Relaxed point defects in Ca2MgAsN (P21/m)

Each is one defect in a periodic cell, named by the atoms that it adds and removes. Nearby atoms may have rearranged, and its site needn't be the most stable one. Unless it was free, the lattice is the bulk crystal's, which may come from another functional.

One interstitial Ca atom (As10Ca21Mg10N10, charge +2), loosely relaxed in r2SCAN:
51
Lattice="-4.8246 -3.9088 -7.5942 6.9671 -7.8176 0.2837 -2.1424 -7.8176 7.3106" pbc="T T T"
N -3.982 -4.826 -6.189
Mg -2.43 -8.802 -5.239
As -0.761 -10.7 -5.02
Ca -4.765 -6.918 -4.953
As -0.863 -6.76 -5.031
Ca 2.181 -10.579 -4.663
Mg -2.701 -4.837 -4.529
Ca -0.027 -12.66 -2.762
Ca -0.108 -8.756 -2.708
Ca -0.127 -4.905 -2.689
As -4.114 -8.781 -2.633
Mg -2.422 -10.725 -2.388
As 2.856 -8.752 -2.321
Mg -2.496 -6.887 -2.227
As 2.904 -12.674 -2.101
Mg 4.472 -10.656 -1.914
N -0.716 -14.584 -1.3
N -0.717 -10.722 -1.294
N -0.729 -6.85 -1.292
N -0.743 -2.891 -1.243
Ca -5.705 -10.387 -0.607
Ca 1.3 -3.225 -0.299
Ca 1.432 -14.626 -0.197
Ca 1.44 -10.661 -0.196
Ca 1.387 -6.865 -0.21
Ca -1.511 -16.489 0.192
Ca -1.116 -12.641 0.165
Ca -1.413 -8.809 0.234
Ca -1.499 -4.934 0.226
Ca -4.008 -12.635 0.319
Ca 5.627 -8.731 0.553
N 0.675 -16.511 1.28
N 0.772 -12.659 1.328
N 0.711 -8.788 1.313
N 0.672 -4.919 1.279
As -2.971 -10.761 2.328
Mg 2.463 -8.754 2.299
As -2.911 -6.834 2.29
Mg 2.399 -16.561 2.375
Mg 2.469 -12.669 2.367
As 4.08 -10.703 2.557
Ca 0.067 -14.582 2.714
Ca 0.083 -10.718 2.722
Ca 0.041 -6.855 2.693
Ca -2.264 -8.769 4.629
Ca 4.665 -12.638 4.843
As 0.759 -12.65 5.022
As 0.684 -8.751 5.038
Mg 2.391 -10.665 5.223
Mg 2.342 -14.631 5.271
N 4.052 -14.591 6.32

One interstitial Ca atom (As10Ca21Mg10N10, charge +1, atomic moments summing to 0.3 μB), relaxed in r2SCAN:
51
Lattice="-4.8246 -3.9088 -7.5942 6.9671 -7.8176 0.2837 -2.1424 -7.8176 7.3106" pbc="T T T"
N -3.97 -4.831 -6.198
Mg -2.413 -8.779 -5.237
As -0.765 -10.705 -5.049
Ca -4.757 -6.893 -4.94
As -0.883 -6.744 -4.889
Ca 2.169 -10.611 -4.654
Mg -2.678 -4.819 -4.55
Ca -0.084 -12.714 -2.79
Ca -0.108 -8.764 -2.69
Ca -0.105 -4.897 -2.675
As -4.114 -8.767 -2.611
Mg -2.437 -10.711 -2.376
As 2.856 -8.758 -2.323
Mg -2.455 -6.864 -2.28
As 2.878 -12.664 -2.134
Mg 4.478 -10.667 -1.939
N -0.658 -14.589 -1.332
N -0.718 -10.738 -1.307
N -0.734 -2.903 -1.278
N -0.74 -6.846 -1.233
Ca -5.716 -10.41 -0.6
Ca 1.326 -3.224 -0.309
Ca 1.453 -14.637 -0.207
Ca 1.448 -10.672 -0.2
Ca 1.396 -6.866 -0.197
Ca -1.524 -16.477 0.214
Ca -1.109 -12.656 0.165
Ca -1.415 -8.793 0.239
Ca -1.485 -4.924 0.234
Ca -3.97 -12.698 0.274
Ca 5.643 -8.752 0.535
N 0.665 -16.524 1.293
N 0.789 -12.655 1.306
N 0.715 -8.795 1.297
N 0.692 -4.902 1.283
As -2.965 -10.772 2.283
Mg 2.444 -8.774 2.335
As -2.923 -6.834 2.29
Mg 2.392 -16.575 2.373
Mg 2.465 -12.651 2.385
As 4.118 -10.699 2.455
Ca 0.065 -14.583 2.703
Ca 0.088 -10.717 2.734
Ca 0.043 -6.827 2.679
Ca -2.256 -8.76 4.618
Ca 4.634 -12.581 4.833
As 0.747 -12.682 4.96
As 0.671 -8.695 4.963
Mg 2.343 -14.628 5.254
Mg 2.246 -10.665 5.55
N 4.043 -14.586 6.313

One interstitial Mg atom (As10Ca20Mg11N10, charge +2), loosely relaxed in r2SCAN:
51
Lattice="-4.8246 -3.9088 -7.5942 6.9671 -7.8176 0.2837 -2.1424 -7.8176 7.3106" pbc="T T T"
N -4.159 -4.909 -6.272
Mg -2.341 -8.734 -5.347
Mg -2.404 -4.892 -5.285
As -0.769 -10.753 -5.162
Ca -4.725 -6.834 -4.852
As -0.747 -6.833 -4.937
Ca 2.175 -10.753 -4.521
Mg -2.159 -10.796 -3.02
Ca -0.116 -4.843 -2.711
Ca -0.08 -12.855 -2.641
Ca -0.113 -8.695 -2.617
As -3.949 -8.904 -2.394
As 2.856 -12.722 -2.258
Mg -2.446 -6.806 -2.304
As 2.838 -8.806 -2.213
Mg 4.405 -10.755 -1.889
N -0.884 -10.789 -1.376
N -0.698 -14.745 -1.272
N -0.709 -6.758 -1.256
N -0.74 -2.913 -1.346
Mg -2.821 -10.757 -0.644
Ca -5.788 -10.789 -0.429
Ca 1.46 -14.739 -0.172
Ca 1.258 -10.801 -0.237
Ca 1.447 -6.751 -0.209
Ca 1.375 -2.897 -0.23
Ca -1.433 -16.636 0.224
Ca -1.328 -13.029 0.317
Ca -1.346 -8.468 0.328
Ca -1.403 -4.848 0.254
Ca 5.525 -8.817 0.508
N 0.673 -16.642 1.339
N 0.728 -12.734 1.304
N 0.692 -8.792 1.337
N 0.701 -4.861 1.349
As -2.856 -10.769 2
Mg 2.501 -8.858 2.166
Mg 2.434 -16.653 2.309
Mg 2.448 -12.704 2.343
As -2.924 -6.859 2.332
As 4.093 -10.767 2.612
Ca 0.09 -10.751 2.708
Ca 0.114 -6.812 2.748
Ca 0.124 -14.702 2.78
Ca -2.269 -8.794 4.6
Ca 4.747 -12.758 4.912
As 0.717 -12.678 5.037
As 0.829 -8.708 5.196
Mg 2.331 -14.658 5.259
Mg 2.384 -10.781 5.266
N 4.046 -14.685 6.291

N in place of one Ca atom (As10Ca19Mg10N11, charge +1), loosely relaxed in r2SCAN:
50
Lattice="-4.8246 -3.9088 -7.5942 6.9671 -7.8176 0.2837 -2.1424 -7.8176 7.3106" pbc="T T T"
N -4.091 -5.149 -6.41
As -0.885 -10.784 -5.179
Mg -2.47 -8.835 -5.22
As -0.823 -6.821 -5.048
Mg -2.696 -4.823 -5.025
N 1.993 -9.006 -4.877
Ca -4.776 -6.953 -4.918
Ca 0.191 -12.5 -2.951
Ca 0.183 -8.935 -2.966
Ca -0.103 -4.912 -2.663
Mg -2.336 -10.78 -2.515
As -4.056 -8.882 -2.466
Mg -2.295 -6.985 -2.464
Mg -2.43 -3.001 -2.322
As 3.018 -12.825 -2.182
As 3.024 -8.774 -2.247
N -0.603 -10.799 -1.463
N -0.623 -6.916 -1.342
N -0.707 -3.004 -1.305
N -0.677 -14.768 -1.191
Ca -5.526 -11.018 -0.351
Ca 1.483 -14.501 -0.251
Ca 1.412 -10.763 -0.215
Ca 1.425 -6.896 -0.195
Ca 1.43 -3.022 -0.188
Ca -1.397 -8.842 0.033
Ca -1.683 -16.643 0.125
Ca -1.408 -12.728 0.055
Ca -1.431 -4.954 0.171
Ca 5.571 -8.794 0.619
N 0.703 -12.673 1.296
N 0.668 -8.88 1.269
N 0.629 -4.982 1.344
N 0.585 -16.6 1.494
As -2.986 -10.83 2.206
As -3.063 -6.91 2.305
Mg 2.416 -12.659 2.4
Mg 2.349 -8.858 2.388
As 4.071 -10.761 2.658
Ca -0.017 -10.726 2.669
Ca 0.011 -6.924 2.674
Mg 2.334 -16.762 2.765
Ca -0.012 -14.344 2.776
Ca -2.205 -8.876 4.719
Ca 4.846 -12.748 5.009
As 0.797 -8.844 5.02
As 0.813 -12.678 5.069
Mg 2.565 -10.727 5.13
Mg 2.511 -14.634 5.181
N 4.154 -14.653 6.379

N in place of one Ca atom (As10Ca19Mg10N11, charge -1, atomic moments summing to 1.2 μB), loosely relaxed in r2SCAN:
50
Lattice="-4.8246 -3.9088 -7.5942 6.9671 -7.8176 0.2837 -2.1424 -7.8176 7.3106" pbc="T T T"
N -4.083 -5.201 -6.386
Mg -2.456 -8.863 -5.206
As -0.838 -10.796 -5.093
As -0.852 -6.852 -4.973
Mg -2.653 -4.83 -5.042
Ca -4.762 -6.97 -4.902
Ca 0.11 -12.598 -2.838
Ca 0.041 -8.929 -2.826
As -4.048 -8.874 -2.566
Ca -0.183 -4.875 -2.649
Mg -2.393 -10.812 -2.462
Mg -2.364 -6.96 -2.42
As 2.924 -8.787 -2.255
As 2.978 -12.804 -2.175
Mg 4.448 -10.778 -1.985
N -0.676 -10.818 -1.381
N -0.69 -6.933 -1.296
N -0.761 -3.004 -1.288
N -0.668 -14.698 -1.23
Ca -5.504 -11.133 -0.456
Ca 1.459 -14.548 -0.188
Ca 1.386 -10.76 -0.185
Ca 1.397 -6.907 -0.193
Ca 1.408 -3.043 -0.176
Ca -1.448 -8.846 0.135
Ca -1.425 -12.731 0.154
Ca -1.46 -4.982 0.207
Ca -1.486 -16.657 0.294
Ca 5.584 -8.801 0.638
N 0.977 -16.964 0.871
N 0.668 -8.87 1.288
N 0.647 -4.998 1.317
N 0.689 -12.626 1.355
N 0.529 -15.984 1.587
As -2.96 -10.798 2.271
As -3.011 -6.93 2.325
Mg 2.428 -12.699 2.412
Mg 2.385 -8.847 2.366
Mg 2.224 -16.746 2.685
As 4.067 -10.785 2.651
Ca 0.008 -10.724 2.714
Ca 0.013 -6.91 2.697
Ca -0.072 -14.304 2.912
Ca -2.283 -8.882 4.669
Ca 4.805 -12.786 5.028
As 0.768 -8.857 4.985
As 0.796 -12.674 5.144
Mg 2.509 -10.744 5.196
Mg 2.407 -14.675 5.302
N 4.126 -14.728 6.362

N in place of one Ca atom (As10Ca19Mg10N11, charge -3), loosely relaxed in r2SCAN:
50
Lattice="-4.8246 -3.9088 -7.5942 6.9671 -7.8176 0.2837 -2.1424 -7.8176 7.3106" pbc="T T T"
N -4.179 -5.104 -6.363
Mg -2.448 -8.787 -5.171
As -1.001 -10.832 -5.137
Mg -2.66 -4.808 -5.082
As -0.874 -6.774 -5.043
Ca -4.804 -6.903 -4.903
Ca 1.434 -10.274 -3.671
Ca -0.153 -12.877 -2.729
Ca -0.114 -4.846 -2.667
Mg -2.231 -10.71 -2.588
As -3.983 -8.809 -2.553
Mg -2.235 -6.93 -2.531
As 2.891 -12.704 -2.346
Mg -2.43 -2.931 -2.345
As 3.071 -8.735 -1.862
N -0.764 -14.666 -1.312
N -0.667 -10.993 -1.347
N -0.71 -2.964 -1.303
N -0.794 -6.629 -1.178
Ca 1.443 -14.505 -0.21
Ca 1.348 -10.802 -0.203
Ca 1.342 -6.855 -0.231
Ca 1.393 -2.939 -0.154
Ca -5.724 -10.723 -0.055
Ca -1.354 -8.808 -0.101
Ca -1.485 -12.705 0.169
Ca -1.461 -4.886 0.231
Ca -1.389 -16.612 0.391
Ca 5.471 -8.764 0.593
N 0.883 -16.168 1.088
N 0.649 -12.677 1.34
N 0.58 -8.876 1.258
N 0.662 -4.907 1.339
N 0.266 -17.081 2.03
As -3.027 -10.736 2.259
Mg 2.299 -8.9 2.322
Mg 2.307 -12.73 2.506
As -2.967 -6.841 2.524
Mg 2.276 -16.63 2.583
As 4.01 -10.813 2.576
Ca -0.093 -10.727 2.666
Ca 0.041 -6.879 2.667
Ca -0.058 -14.715 2.77
Ca -2.23 -8.757 4.778
As 0.685 -12.721 5.009
As 0.772 -8.789 4.972
Ca 4.845 -12.728 5.086
Mg 2.334 -10.804 5.238
Mg 2.452 -14.574 5.328
N 4.124 -14.574 6.468

N in place of one Ca atom (As10Ca19Mg10N11, charge -5), relaxed in r2SCAN:
50
Lattice="-4.8246 -3.9088 -7.5942 6.9671 -7.8176 0.2837 -2.1424 -7.8176 7.3106" pbc="T T T"
N -4.153 -4.833 -6.34
As -1.054 -10.879 -5.306
Mg -2.429 -4.809 -5.255
Mg -2.429 -8.746 -5.149
As -0.777 -6.835 -5.045
Ca -4.778 -6.751 -4.799
Ca 2.035 -10.775 -4.588
As -3.616 -4.939 -2.888
As 3.198 -8.772 -2.682
Ca -0.359 -4.595 -2.704
As -3.936 -8.829 -2.558
Mg -2.072 -6.99 -2.6
Mg -2.138 -10.846 -2.443
N -0.848 -14.974 -1.247
Ca 0.939 -12.264 -1.189
Mg 3.888 -10.723 -1.161
N -0.73 -6.606 -1.175
N -0.945 -2.839 -1.159
Ca 0.858 -9.213 -1.144
N -0.797 -10.788 -0.971
Ca -5.599 -10.844 -0.538
Ca 1.259 -15.083 -0.178
Ca 1.33 -2.831 -0.189
Ca 1.354 -6.416 -0.126
Ca -1.714 -13.086 0.013
N 2.261 -10.754 0.122
Ca -1.545 -16.732 0.165
Ca -1.693 -8.407 0.166
Ca -1.4 -4.822 0.362
Ca 5.549 -8.731 0.534
N 0.566 -13.133 1.014
N 0.531 -8.452 1.101
N 0.635 -16.846 1.207
Ca -0.03 -10.799 1.419
N 0.707 -4.693 1.353
Mg 2.45 -12.349 1.509
Mg 2.446 -9.201 1.512
As -2.848 -10.723 2.04
As -3.124 -6.719 2.163
Mg 2.32 -16.71 2.329
Ca 0.014 -14.529 2.768
As 4.199 -10.724 2.818
Ca 0.255 -7.052 2.846
Ca -2.563 -8.921 4.531
Ca 4.758 -12.776 4.816
Mg 2.515 -10.719 4.926
As 0.571 -12.59 5.047
Mg 2.306 -14.492 5.138
As 0.759 -8.786 5.235
N 4.028 -14.695 6.2

N in place of one Ca atom (As10Ca19Mg10N11, charge -2, atomic moments summing to 0.6 μB), loosely relaxed in r2SCAN:
50
Lattice="-4.8246 -3.9088 -7.5942 6.9671 -7.8176 0.2837 -2.1424 -7.8176 7.3106" pbc="T T T"
N -4.092 -5.198 -6.376
Mg -2.44 -8.864 -5.233
As -0.833 -10.807 -5.068
As -0.878 -6.84 -4.965
Mg -2.654 -4.816 -5.046
Ca -4.755 -6.968 -4.904
Ca 0.095 -12.65 -2.799
Ca 0.041 -8.939 -2.82
Ca -0.178 -4.872 -2.661
As -4.05 -8.882 -2.588
Mg -2.39 -10.819 -2.46
Mg -2.361 -6.964 -2.438
As 2.978 -12.808 -2.157
As 2.905 -8.804 -2.213
Mg 4.459 -10.775 -2.024
N -0.684 -10.816 -1.363
N -0.654 -14.639 -1.286
N -0.693 -6.94 -1.298
N -0.764 -3.017 -1.287
Ca -5.541 -11.06 -0.442
Ca 1.44 -14.591 -0.156
Ca 1.393 -10.768 -0.178
Ca 1.39 -6.919 -0.196
Ca 1.404 -3.021 -0.183
Ca -1.447 -8.845 0.144
Ca -1.408 -12.736 0.175
Ca -1.467 -4.984 0.204
Ca -1.336 -16.658 0.366
Ca 5.585 -8.814 0.609
N 0.981 -16.927 0.838
N 0.667 -8.869 1.299
N 0.657 -4.994 1.296
N 0.692 -12.604 1.361
N 0.514 -15.93 1.621
As -2.944 -10.8 2.307
As -2.961 -6.922 2.308
Mg 2.426 -12.722 2.414
Mg 2.388 -8.852 2.367
Mg 2.197 -16.716 2.552
As 4.065 -10.791 2.636
Ca 0.013 -10.736 2.725
Ca 0.028 -6.901 2.691
Ca -0.088 -14.34 2.92
Ca -2.3 -8.867 4.647
As 0.754 -8.853 4.991
Ca 4.792 -12.788 5.05
As 0.789 -12.675 5.146
Mg 2.488 -10.743 5.207
Mg 2.373 -14.691 5.331
N 4.109 -14.78 6.323

N in place of one Mg atom (As10Ca20Mg9N11, charge +1), loosely relaxed in r2SCAN:
50
Lattice="-4.8246 -3.9088 -7.5942 6.9671 -7.8176 0.2837 -2.1424 -7.8176 7.3106" pbc="T T T"
N -4.136 -4.885 -6.312
Mg -2.447 -8.84 -5.206
Mg -2.445 -4.831 -5.164
As -0.828 -6.855 -5.146
As -0.754 -10.747 -5.001
Ca -4.771 -6.838 -4.917
Ca 2.268 -10.699 -4.519
Ca -0.194 -5.056 -2.868
Ca -0.017 -12.711 -2.708
Ca -0.062 -8.825 -2.714
As -4.096 -8.849 -2.627
Mg -2.424 -10.793 -2.377
Mg -2.495 -6.904 -2.35
As 3.03 -12.648 -2.276
As 2.971 -8.828 -2.253
N -1.544 -2.917 -1.958
N -0.718 -14.663 -1.356
N -0.693 -10.771 -1.327
N -0.743 -6.853 -1.347
N -0.693 -2.952 -1.128
Ca -5.571 -10.76 -0.51
Ca 1.496 -10.762 -0.261
Ca 1.39 -6.847 -0.258
Ca 1.418 -14.658 -0.241
Ca 1.66 -2.932 -0.065
Ca -1.4 -16.557 0.221
Ca -1.382 -12.702 0.19
Ca -1.389 -8.867 0.19
Ca -1.489 -5.08 0.248
Ca 5.486 -8.585 0.593
N 0.691 -4.869 1.247
N 0.717 -16.628 1.288
N 0.73 -12.729 1.264
N 0.722 -8.79 1.267
As -2.828 -10.764 2.245
As -2.907 -6.845 2.234
Mg 2.44 -16.65 2.341
Mg 2.44 -12.697 2.307
Mg 2.448 -8.799 2.296
As 4.086 -10.75 2.475
Ca 0.108 -14.67 2.684
Ca 0.086 -10.747 2.668
Ca 0.078 -6.893 2.679
Ca -2.366 -8.639 4.489
Ca 4.716 -12.701 4.858
As 0.66 -12.648 5.009
As 0.648 -8.794 5.038
Mg 2.37 -10.72 5.207
Mg 2.282 -14.596 5.327
N 4.055 -14.642 6.295

N in place of one Mg atom (As10Ca20Mg9N11, charge +3), loosely relaxed in r2SCAN:
50
Lattice="-4.8246 -3.9088 -7.5942 6.9671 -7.8176 0.2837 -2.1424 -7.8176 7.3106" pbc="T T T"
N -4.158 -4.887 -6.31
Mg -2.513 -8.809 -5.138
As -0.907 -6.822 -5.074
Mg -2.482 -4.73 -5.131
As -0.82 -10.719 -5.042
Ca -4.831 -6.829 -4.977
Ca 2.122 -10.709 -4.716
Ca -0.057 -5.064 -2.852
Ca -0.044 -12.655 -2.692
Ca -0.058 -8.858 -2.675
As -4.089 -8.676 -2.61
Mg -2.39 -6.785 -2.459
Mg -2.459 -10.733 -2.361
As 3.135 -12.147 -2.247
As 3.099 -9.348 -2.248
N -1.297 -2.936 -1.965
N -0.726 -14.666 -1.341
N -0.733 -10.741 -1.324
N -0.722 -6.796 -1.332
N -0.505 -2.941 -1.096
Ca -5.589 -10.771 -0.536
Ca 1.371 -14.701 -0.21
Ca 1.384 -6.801 -0.164
Ca 1.376 -10.754 -0.143
Ca 1.756 -2.91 -0.004
Ca -1.476 -16.6 0.14
Ca -1.448 -12.691 0.179
Ca -1.439 -8.829 0.198
Ca -1.513 -5.074 0.26
Ca 5.447 -8.624 0.544
N 0.669 -16.63 1.27
N 0.68 -12.741 1.277
N 0.679 -8.772 1.295
N 0.647 -4.858 1.272
Mg 2.397 -16.725 2.342
Mg 2.393 -12.728 2.329
As -2.781 -10.757 2.251
Mg 2.406 -8.788 2.332
As -2.97 -6.874 2.274
As 4.029 -10.757 2.511
Ca 0.049 -14.67 2.592
Ca 0.079 -10.76 2.688
Ca 0.06 -6.875 2.696
Ca -2.231 -8.663 4.458
Ca 4.717 -12.694 4.858
As 0.74 -12.824 5.036
Mg 2.42 -10.759 5.14
As 0.709 -8.817 5.051
Mg 2.402 -14.762 5.154
N 4.075 -14.726 6.266

N in place of one Mg atom (As10Ca20Mg9N11, charge -1, atomic moments summing to 1.2 μB), loosely relaxed in r2SCAN:
50
Lattice="-4.8246 -3.9088 -7.5942 6.9671 -7.8176 0.2837 -2.1424 -7.8176 7.3106" pbc="T T T"
N -4.141 -4.782 -6.236
Mg -2.508 -8.823 -5.192
As -0.841 -6.876 -5.21
Mg -2.448 -4.828 -5.141
As -0.805 -10.717 -4.972
Ca -4.81 -6.789 -4.942
Ca 2.292 -10.691 -4.472
Ca -0.094 -5.143 -2.96
Ca -0.043 -12.719 -2.717
Ca -0.101 -8.811 -2.737
As -4.1 -8.85 -2.646
Mg -2.449 -10.798 -2.389
As 2.912 -12.683 -2.291
As 2.875 -8.791 -2.302
Mg -2.545 -6.865 -2.341
N -0.417 -3.402 -1.598
N -0.769 -6.895 -1.377
N -0.74 -14.658 -1.336
N -0.711 -10.772 -1.342
N -0.844 -2.526 -0.779
Ca -5.616 -10.785 -0.514
Ca 1.401 -14.639 -0.274
Ca 1.492 -10.752 -0.291
Ca 1.358 -6.844 -0.279
Ca 1.555 -2.953 -0.149
Ca -1.467 -4.937 0.115
Ca -1.425 -16.573 0.187
Ca -1.41 -12.688 0.179
Ca -1.409 -8.856 0.159
Ca 5.466 -8.501 0.674
N 0.703 -12.72 1.25
N 0.656 -4.884 1.245
N 0.709 -16.615 1.254
N 0.697 -8.771 1.256
As -2.847 -10.76 2.135
As -2.93 -6.844 2.23
Mg 2.451 -16.646 2.27
Mg 2.391 -12.705 2.344
Mg 2.395 -8.771 2.333
As 4.004 -10.736 2.549
Ca 0.114 -14.714 2.652
Ca 0.056 -10.729 2.652
Ca -0.006 -6.886 2.67
Ca -2.539 -8.892 4.585
Ca 4.691 -12.724 4.862
As 0.74 -12.659 4.951
As 0.643 -8.801 5.014
Mg 2.38 -10.709 5.168
Mg 2.275 -14.632 5.271
N 4.014 -14.619 6.299

N in place of one Mg atom (As10Ca20Mg9N11, charge -3), loosely relaxed in r2SCAN:
50
Lattice="-4.8246 -3.9088 -7.5942 6.9671 -7.8176 0.2837 -2.1424 -7.8176 7.3106" pbc="T T T"
N -4.064 -4.796 -6.261
Mg -2.416 -8.868 -5.17
As -0.837 -6.838 -5.098
Mg -2.421 -4.792 -5.123
As -0.725 -10.766 -5.034
Ca -4.706 -6.833 -4.952
Ca 2.215 -10.752 -4.552
Ca -0.062 -12.738 -2.733
Ca -0.106 -8.719 -2.733
Ca -0.354 -4.614 -2.678
As -4.051 -8.839 -2.572
As 2.797 -12.739 -2.373
Mg -2.397 -10.774 -2.394
As 2.784 -8.748 -2.418
Mg -2.523 -6.792 -2.31
N -1.502 -2.947 -1.501
N -0.734 -14.689 -1.322
N -0.675 -10.752 -1.342
N -0.787 -6.81 -1.302
N -0.2 -2.925 -0.993
Ca -5.615 -10.833 -0.523
Ca 1.526 -10.729 -0.347
Ca 1.35 -6.771 -0.285
Ca 1.391 -14.677 -0.244
Ca 1.723 -2.894 -0.113
Ca -1.391 -4.752 0.148
Ca -1.421 -16.654 0.187
Ca -1.386 -12.675 0.164
Ca -1.394 -8.793 0.167
Ca 5.598 -8.93 0.421
N 0.688 -16.614 1.235
N 0.722 -12.715 1.243
N 0.734 -8.798 1.238
N 0.725 -4.996 1.368
As -2.813 -10.734 2.061
Mg 2.42 -12.73 2.329
Mg 2.439 -8.777 2.308
As -2.928 -6.868 2.255
Mg 2.371 -16.643 2.355
As 4.06 -10.763 2.574
Ca 0.084 -10.743 2.636
Ca 0.01 -14.625 2.691
Ca 0.016 -6.887 2.676
Ca -2.545 -9.079 4.602
Ca 4.722 -12.776 4.879
As 0.749 -12.682 4.957
As 0.774 -8.797 4.958
Mg 2.315 -14.696 5.232
Mg 2.408 -10.758 5.165
N 4.036 -14.672 6.292

N in place of one Mg atom (As10Ca20Mg9N11, charge +2, atomic moments summing to 0.6 μB), loosely relaxed in r2SCAN:
50
Lattice="-4.8246 -3.9088 -7.5942 6.9671 -7.8176 0.2837 -2.1424 -7.8176 7.3106" pbc="T T T"
N -4.149 -4.887 -6.312
Mg -2.473 -8.83 -5.192
As -0.847 -6.851 -5.128
Mg -2.473 -4.816 -5.138
As -0.776 -10.733 -5.007
Ca -4.792 -6.836 -4.935
Ca 2.229 -10.701 -4.557
Ca -0.157 -5.065 -2.866
Ca -0.008 -12.704 -2.7
Ca -0.053 -8.831 -2.695
As -4.083 -8.833 -2.621
Mg -2.403 -10.792 -2.391
Mg -2.459 -6.891 -2.384
As 3.042 -12.619 -2.274
As 2.986 -8.856 -2.268
N -1.499 -2.926 -1.962
N -0.709 -14.661 -1.352
N -0.692 -10.769 -1.321
N -0.731 -6.841 -1.346
N -0.671 -2.942 -1.122
Ca -5.573 -10.756 -0.504
Ca 1.419 -14.669 -0.23
Ca 1.478 -10.755 -0.242
Ca 1.388 -6.847 -0.236
Ca 1.682 -2.916 -0.038
Ca -1.406 -16.565 0.197
Ca -1.399 -12.705 0.187
Ca -1.401 -8.858 0.184
Ca -1.503 -5.094 0.247
Ca 5.471 -8.58 0.584
N 0.674 -4.863 1.246
N 0.702 -16.632 1.288
N 0.714 -12.731 1.261
N 0.71 -8.793 1.273
Mg 2.413 -12.705 2.322
As -2.837 -10.756 2.255
Mg 2.429 -8.798 2.313
As -2.92 -6.845 2.252
Mg 2.409 -16.652 2.372
As 4.063 -10.757 2.483
Ca 0.09 -14.669 2.652
Ca 0.077 -10.755 2.658
Ca 0.072 -6.889 2.669
Ca -2.323 -8.637 4.488
Ca 4.735 -12.7 4.871
As 0.677 -12.672 5.014
As 0.669 -8.81 5.036
Mg 2.407 -10.73 5.179
Mg 2.331 -14.615 5.272
N 4.069 -14.656 6.287

N in place of one Mg atom (As10Ca20Mg9N11, charge -2, atomic moments summing to 0.6 μB), loosely relaxed in r2SCAN:
50
Lattice="-4.8246 -3.9088 -7.5942 6.9671 -7.8176 0.2837 -2.1424 -7.8176 7.3106" pbc="T T T"
N -4.138 -4.755 -6.213
Mg -2.503 -8.827 -5.184
As -0.836 -6.876 -5.201
Mg -2.435 -4.826 -5.156
As -0.799 -10.72 -4.968
Ca -4.812 -6.786 -4.989
Ca 2.296 -10.699 -4.479
Ca -0.092 -5.088 -2.955
Ca -0.042 -12.708 -2.716
Ca -0.089 -8.803 -2.744
As -4.107 -8.832 -2.638
Mg -2.451 -10.783 -2.378
As 2.902 -12.709 -2.294
As 2.88 -8.779 -2.293
Mg -2.528 -6.857 -2.337
N -0.381 -3.423 -1.617
N -0.75 -6.933 -1.394
N -0.739 -14.647 -1.338
N -0.706 -10.766 -1.339
N -0.791 -2.526 -0.724
Ca -5.629 -10.8 -0.523
Ca 1.389 -14.634 -0.262
Ca 1.479 -10.746 -0.283
Ca 1.345 -6.828 -0.274
Ca 1.538 -2.976 -0.188
Ca -1.409 -8.823 0.148
Ca -1.428 -4.786 0.057
Ca -1.432 -16.585 0.185
Ca -1.406 -12.697 0.169
Ca 5.48 -8.553 0.655
N 0.701 -16.6 1.262
N 0.697 -12.71 1.26
N 0.686 -8.771 1.269
N 0.662 -4.907 1.272
As -2.852 -10.766 2.027
Mg -4.512 -8.829 1.964
As -2.947 -6.847 2.251
Mg 2.387 -12.704 2.355
Mg 2.378 -8.758 2.356
As 3.981 -10.728 2.592
Ca 0.113 -14.713 2.661
Ca 0.034 -10.725 2.667
Ca -0.038 -6.871 2.665
Ca -2.623 -9.11 4.624
Ca 4.689 -12.732 4.874
As 0.747 -12.686 4.953
As 0.658 -8.794 5.01
Mg 2.328 -14.65 5.246
Mg 2.382 -10.715 5.157
N 4.013 -14.562 6.338

As in place of one Ca atom (As11Ca19Mg10N10, charge +1), loosely relaxed in r2SCAN:
50
Lattice="-4.8246 -3.9088 -7.5942 6.9671 -7.8176 0.2837 -2.1424 -7.8176 7.3106" pbc="T T T"
N -4.074 -4.897 -6.341
Mg -2.338 -8.831 -5.24
Mg -2.397 -4.898 -5.2
As -0.711 -6.869 -5.022
As -0.796 -10.828 -4.89
Ca -4.672 -6.873 -4.919
Ca 2.273 -10.756 -4.625
Ca -0.203 -4.817 -2.717
Ca 0.083 -12.766 -2.607
As -4.007 -8.852 -2.568
Ca 0.05 -8.777 -2.641
As 3.024 -12.786 -2.421
Mg -2.32 -10.787 -2.408
As 2.989 -8.711 -2.443
Mg -2.358 -6.903 -2.408
Mg 4.319 -10.738 -1.766
N -0.678 -14.64 -1.263
N -0.674 -6.891 -1.283
N -0.774 -2.917 -1.258
N -0.685 -10.752 -1.114
Ca -5.515 -10.775 -0.511
Ca 1.506 -14.762 -0.276
Ca 1.455 -6.784 -0.305
Ca 1.412 -2.906 -0.252
As 0.911 -10.737 0.008
Ca -1.381 -16.591 0.203
Ca -1.509 -12.725 0.238
Ca -1.531 -8.774 0.217
Ca -1.382 -4.918 0.229
Ca 5.585 -8.766 0.539
N 0.734 -16.555 1.247
N 0.667 -12.325 1.195
N 0.662 -9.109 1.214
N 0.761 -4.976 1.29
Mg 2.47 -12.505 2.195
As -2.916 -10.738 2.192
As -2.973 -6.773 2.198
Mg 2.436 -8.95 2.308
Mg 2.404 -16.608 2.396
Ca 0.125 -14.652 2.689
As 4.212 -10.731 2.661
Ca 0.094 -6.828 2.7
Ca -0.059 -10.73 2.815
Ca -2.351 -8.816 4.611
Ca 4.781 -12.722 4.884
As 0.719 -12.662 4.982
As 0.781 -8.783 4.972
Mg 2.408 -14.576 5.2
Mg 2.448 -10.743 5.197
N 4.117 -14.63 6.283
